Relaxed structures: CdScS2Cl

In CdScS2Cl, every Sc atom was replaced by Al or In. Each began in the structure of CdScS2Cl, and the atoms and the lattice relaxed within its symmetry.

CdScS2Cl (P2/m), unstable to distortion according to a learned potential, relaxed in LDA (VASP):
{"group": "P2/m", "cell": {"a": 3.87, "b": 3.586, "c": 7.881, "beta": 104.06}, "sites": [["Cd", "1e", 0.5, 0.5, 0], ["Cl", "1a", 0, 0, 0], ["S", "2n", 0.3795, 0.5, 0.6747], ["Sc", "1c", 0, 0, 0.5]]}

CdScS2Cl (P2/m), unstable to distortion according to a learned potential, relaxed in WC (SIESTA):
{"group": "P2/m", "cell": {"a": 3.994, "b": 3.632, "c": 7.893, "beta": 104.1}, "sites": [["Cd", "1e", 0.5, 0.5, 0], ["Cl", "1a", 0, 0, 0], ["S", "2n", 0.2996, 0.5, 0.6735], ["Sc", "1g", 0.5, 0, 0.5]]}

CdAlS2Cl (P2/m), unstable to distortion according to a learned potential, relaxed in LDA (VASP):
{"group": "P2/m", "cell": {"a": 4.187, "b": 3.423, "c": 7.662, "beta": 100.76}, "sites": [["Al", "1g", 0.5, 0, 0.5], ["Cd", "1e", 0.5, 0.5, 0], ["Cl", "1a", 0, 0, 0], ["S", "2n", 0.3571, 0.5, 0.6708]]}

CdAlS2Cl (P2/m), unstable to distortion according to a learned potential, relaxed in WC (SIESTA):
{"group": "P2/m", "cell": {"a": 4.274, "b": 3.47, "c": 7.671, "beta": 101.08}, "sites": [["Al", "1g", 0.5, 0, 0.5], ["Cd", "1e", 0.5, 0.5, 0], ["Cl", "1a", 0, 0, 0], ["S", "2n", 0.3431, 0.5, 0.6687]]}

CdInS2Cl (P2/m), unstable to distortion according to a learned potential, relaxed in LDA (VASP):
{"group": "P2/m", "cell": {"a": 4.046, "b": 3.665, "c": 7.764, "beta": 101.34}, "sites": [["Cd", "1e", 0.5, 0.5, 0], ["Cl", "1a", 0, 0, 0], ["In", "1g", 0.5, 0, 0.5], ["S", "2n", 0.3014, 0.5, 0.6779]]}

CdInS2Cl (P2/m), unstable to distortion according to a learned potential, relaxed in WC (SIESTA):
{"group": "P2/m", "cell": {"a": 4.141, "b": 3.721, "c": 7.775, "beta": 101.06}, "sites": [["Cd", "1e", 0.5, 0.5, 0], ["Cl", "1a", 0, 0, 0], ["In", "1g", 0.5, 0, 0.5], ["S", "2n", 0.2892, 0.5, 0.6772]]}

CdAlS2Cl (P2/m), held on the lattice of CdScS2Cl, relaxed in LDA (VASP):
{"group": "P2/m", "cell": {"a": 3.87, "b": 3.586, "c": 7.881, "beta": 104.06}, "sites": [["Al", "1c", 0, 0, 0.5], ["Cd", "1e", 0.5, 0.5, 0], ["Cl", "1a", 0, 0, 0], ["S", "2n", 0.288, 0.5, 0.6703]]}

CdAlS2Cl (P2/m), held on the lattice of CdScS2Cl, relaxed in WC (SIESTA):
{"group": "P2/m", "cell": {"a": 3.993, "b": 3.632, "c": 7.893, "beta": 104.1}, "sites": [["Al", "1g", 0.5, 0, 0.5], ["Cd", "1e", 0.5, 0.5, 0], ["Cl", "1a", 0, 0, 0], ["S", "2n", 0.368, 0.5, 0.6692]]}
